Relaxed structures: LaInOSe2

Films of LaInOSe2 with (100) faces were cut to different thicknesses. Each has the bulk's composition, and bare surfaces. Indices refer to the conventional cell of the ordered crystal (P4/nmm). The in-plane lattice was held at the bulk's, and all atoms relaxed.

LaInOSe2 (P4/nmm), relaxed in PBEsol+D3(BJ) (SIESTA):
{"group": "P4/nmm", "origin": 2, "cell": {"a": 4.066, "c": 13.224}, "sites": [["In", "2c", 0.25, 0.25, 0.3905], ["La", "2c", 0.25, 0.25, 0.9073], ["O", "2a", 0.25, 0.75, 0], ["Se", "2c", 0.25, 0.25, 0.2007], ["Se", "2c", 0.25, 0.25, 0.5913]]}

The (100) surface of LaInOSe2 (P4/nmm), 4.1 Å film, relaxed in HSE06 (VASP):
10
Lattice="4.1234 0 0 0 13.4845 0 0 0 15.0446" pbc="T T F"
Se 2.062 10.306 6.002
Se 2.062 5.769 6.138
O 0 0.577 6.732
In 2.062 8.191 7.285
La 2.062 1.457 7.439
La 0 12.027 7.606
In 0 5.293 7.759
O 2.062 12.907 8.312
Se 0 7.716 8.907
Se 0 3.179 9.043

The (100) surface of LaInOSe2 (P4/nmm), 4.1 Å film, relaxed in PBEsol (Quantum ESPRESSO):
10
Lattice="4.0906 0 0 0 13.3648 0 0 0 15.0446" pbc="T T F"
Se 2.045 10.242 6.002
Se 2.045 5.713 6.12
O 0 0.56 6.717
In 2.045 8.128 7.288
La 2.045 1.459 7.408
La 0 11.906 7.637
In 0 5.237 7.756
O 2.045 12.805 8.328
Se 0 7.652 8.925
Se 0 3.122 9.042

The (100) surface of LaInOSe2 (P4/nmm), 4.1 Å film, relaxed in r2SCAN (VASP):
10
Lattice="4.1319 0 0 0 13.4959 0 0 0 15.0446" pbc="T T F"
Se 2.066 10.328 6.022
Se 2.066 5.772 6.127
O 0 0.558 6.715
In 2.066 8.2 7.289
La 2.066 1.463 7.398
La 0 12.033 7.646
In 0 5.296 7.756
O 2.066 12.938 8.329
Se 0 7.724 8.918
Se 0 3.168 9.022

The (100) surface of LaInOSe2 (P4/nmm), 4.1 Å film, relaxed in PBEsol+D3(BJ) (SIESTA):
10
Lattice="4.0655 0 0 0 13.2249 0 0 0 15.0446" pbc="T T F"
Se 2.033 10.167 5.89
Se 2.033 5.58 6.132
O 0 0.568 6.703
In 2.033 8.055 7.218
La 2.033 1.472 7.426
La 0 11.753 7.618
In 0 5.17 7.826
O 2.033 12.657 8.341
Se 0 7.645 8.913
Se 0 3.058 9.155

The (100) surface of LaInOSe2 (P4/nmm), 6.1 Å film, relaxed in HSE06 (VASP):
15
Lattice="4.1234 0 0 0 13.4845 0 0 0 17.0892" pbc="T T F"
Se 2.062 10.695 6.261
O 0 0.087 6.61
Se 2.062 5.734 6.572
La 2.062 0.982 6.674
In 2.062 8.289 6.708
Se 0 2.782 8.545
In 0 5.411 8.545
Se 0 8.197 8.545
La 0 11.954 8.545
O 2.062 13.242 8.545
La 2.062 0.982 10.415
In 2.062 8.289 10.382
O 0 0.087 10.479
Se 2.062 5.734 10.517
Se 2.062 10.695 10.828

The (100) surface of LaInOSe2 (P4/nmm), 6.1 Å film, relaxed in PBEsol (Quantum ESPRESSO):
15
Lattice="4.0906 0 0 0 13.3648 0 0 0 17.0892" pbc="T T F"
Se 2.045 10.643 6.257
O 0 0.045 6.612
Se 2.045 5.666 6.6
La 2.045 0.961 6.682
In 2.045 8.234 6.715
Se 0 2.715 8.545
In 0 5.366 8.545
Se 0 8.254 8.545
La 0 11.798 8.545
O 2.045 13.102 8.545
La 2.045 0.961 10.408
In 2.045 8.234 10.375
O 0 0.045 10.478
Se 2.045 5.666 10.489
Se 2.045 10.643 10.832

The (100) surface of LaInOSe2 (P4/nmm), 6.1 Å film, relaxed in r2SCAN (VASP):
15
Lattice="4.1319 0 0 0 13.4959 0 0 0 17.0892" pbc="T T F"
Se 2.066 10.718 6.237
O 0 0.067 6.611
Se 2.066 5.742 6.575
La 2.066 0.968 6.666
In 2.066 8.309 6.703
Se 0 2.776 8.545
In 0 5.418 8.545
Se 0 8.267 8.545
La 0 11.936 8.545
O 2.066 13.236 8.545
La 2.066 0.968 10.423
In 2.066 8.309 10.386
O 0 0.067 10.478
Se 2.066 5.742 10.515
Se 2.066 10.718 10.852

The (100) surface of LaInOSe2 (P4/nmm), 6.1 Å film, relaxed in PBEsol+D3(BJ) (SIESTA):
15
Lattice="4.0655 0 0 0 13.2249 0 0 0 17.0892" pbc="T T F"
Se 2.033 10.572 6.227
O 0 0.032 6.58
Se 2.033 5.546 6.591
La 2.033 0.981 6.665
In 2.033 8.142 6.682
Se 0 2.657 8.545
In 0 5.299 8.545
Se 0 8.226 8.545
La 0 11.661 8.545
O 2.033 12.979 8.545
La 2.033 0.981 10.424
In 2.033 8.142 10.408
O 0 0.032 10.509
Se 2.033 5.546 10.498
Se 2.033 10.572 10.862

The (100) surface of LaInOSe2 (P4/nmm), 8.2 Å film, relaxed in PBEsol+D3(BJ) (SIESTA):
20
Lattice="4.0655 0 0 0 13.2249 0 0 0 19.1338" pbc="T T F"
Se 2.033 5.88 6.047
Se 2.033 10.683 6.353
O 0 0.302 6.585
La 2.033 1.296 6.766
In 2.033 8.365 7.213
In 0 5.328 7.697
La 0 11.982 8.386
O 2.033 0.042 8.588
Se 0 2.913 8.552
Se 0 7.748 8.824
Se 2.033 5.477 10.31
O 0 13.182 10.546
Se 2.033 10.312 10.582
La 2.033 1.243 10.747
In 2.033 7.897 11.437
In 0 4.86 11.921
La 0 11.929 12.368
O 2.033 12.923 12.548
Se 0 2.542 12.78
Se 0 7.345 13.087
